Relaxed surfaces of Mg2RhSnSbO8 (C2)

Miller indices refer to the conventional cell with roughly a = 9.8 Å, b = 6.1 Å, c = 5.3 Å, beta = 99.0°. A slab's termination, or an adsorbate's site, needn't be the most stable one. Unless it was free, the lattice is the bulk crystal's, which may come from another functional.

A (100) slab with OH added as an adsorbate (1 H, 4 Mg, 17 O, 2 Rh, 2 Sb and 2 Sn atoms, net moment 1 μB), relaxed in r2SCAN with the first 14 atoms held:
28
Lattice="5.2827 0 0 0 6.0898 0 0 0 23.0667" pbc="T T F"
Mg 1.955 6.084 6.562
O 3.856 0.056 6.82
O 0.984 1.619 6.798
O 1.037 4.449 6.814
O 3.736 2.998 6.9
Sb 4.645 1.515 7.921
Rh 1.979 3.028 7.884
Sn 4.639 4.581 7.94
O 0.197 0.062 8.972
O 2.974 1.599 9.047
O 0.27 2.993 8.959
O 2.906 4.463 9.061
Mg 1.946 0 9.971
Mg 2.63 3.045 10.595
O 1.654 1.381 11.488
O 4.421 3.118 11.535
O 1.597 4.697 11.519
O 4.271 6.054 11.623
Sn 5.211 1.567 12.627
Sb 5.193 4.554 12.647
Rh 2.578 0 12.699
O 3.425 1.463 13.647
O 0.718 3.114 13.717
O 3.5 4.645 13.694
O 0.798 6.058 13.663
Mg 2.566 3.054 14.541
O 2.585 2.814 16.387
H 3.218 3.047 17.067

A (100) slab (4 Mg, 16 O, 2 Rh, 2 Sb and 2 Sn atoms), relaxed in r2SCAN with the first 14 atoms held:
26
Lattice="5.2827 0 0 0 6.0898 0 0 0 23.0667" pbc="T T F"
Mg 1.955 6.084 6.562
O 3.856 0.056 6.82
O 0.984 1.619 6.798
O 1.037 4.449 6.814
O 3.736 2.998 6.9
Sb 4.645 1.515 7.921
Rh 1.979 3.028 7.884
Sn 4.639 4.581 7.94
O 0.197 0.062 8.972
O 2.974 1.599 9.047
O 0.27 2.993 8.959
O 2.906 4.463 9.061
Mg 1.946 0 9.971
Mg 2.63 3.045 10.595
O 1.672 1.418 11.505
O 1.604 4.645 11.52
O 4.379 3.107 11.601
O 4.312 6.037 11.611
Sn 5.224 1.536 12.631
Sb 5.217 4.559 12.649
Rh 2.602 6.073 12.682
O 0.846 6.042 13.669
O 3.542 1.404 13.756
O 0.723 3.101 13.752
O 3.594 4.666 13.772
Mg 2.625 3.039 14.008

A (100) slab (4 Mg, 16 O, 2 Rh, 2 Sb and 2 Sn atoms), relaxed in HSE06+D4 with the first 14 atoms held:
26
Lattice="5.2827 0 0 0 6.0898 0 0 0 23.0667" pbc="T T F"
Mg 1.955 6.084 6.562
O 3.856 0.056 6.82
O 0.984 1.619 6.798
O 1.037 4.449 6.814
O 3.736 2.998 6.9
Sb 4.645 1.515 7.921
Rh 1.979 3.028 7.884
Sn 4.639 4.581 7.94
O 0.197 0.062 8.972
O 2.974 1.599 9.047
O 0.27 2.993 8.959
O 2.906 4.463 9.061
Mg 1.946 0 9.971
Mg 2.63 3.045 10.595
O 1.674 1.414 11.488
O 1.604 4.648 11.499
O 4.387 3.111 11.565
O 4.307 6.037 11.585
Sn 5.22 1.537 12.585
Sb 5.214 4.564 12.604
Rh 2.6 6.073 12.643
O 0.841 6.043 13.607
O 3.535 1.408 13.689
O 0.722 3.105 13.686
O 3.589 4.663 13.707
Mg 2.622 3.04 13.937

A (100) slab with OH added as an adsorbate (1 H, 4 Mg, 17 O, 2 Rh, 2 Sb and 2 Sn atoms, net moment 1 μB), relaxed in HSE06+D4 with the first 14 atoms held:
28
Lattice="5.2827 0 0 0 6.0898 0 0 0 23.0667" pbc="T T F"
Mg 1.955 6.084 6.562
O 3.856 0.056 6.82
O 0.984 1.619 6.798
O 1.037 4.449 6.814
O 3.736 2.998 6.9
Sb 4.645 1.515 7.921
Rh 1.979 3.028 7.884
Sn 4.639 4.581 7.94
O 0.197 0.062 8.972
O 2.974 1.599 9.047
O 0.27 2.993 8.959
O 2.906 4.463 9.061
Mg 1.946 0 9.971
Mg 2.63 3.045 10.595
O 1.656 1.376 11.464
O 4.424 3.12 11.512
O 1.597 4.703 11.502
O 4.268 6.052 11.604
Sn 5.218 1.567 12.576
Sb 5.191 4.558 12.609
Rh 2.58 0 12.663
O 3.414 1.459 13.569
O 3.504 4.648 13.644
O 0.8 6.06 13.603
O 0.714 3.115 13.661
Mg 2.567 3.059 14.463
O 2.7 2.6 16.251
H 3.385 2.712 16.907
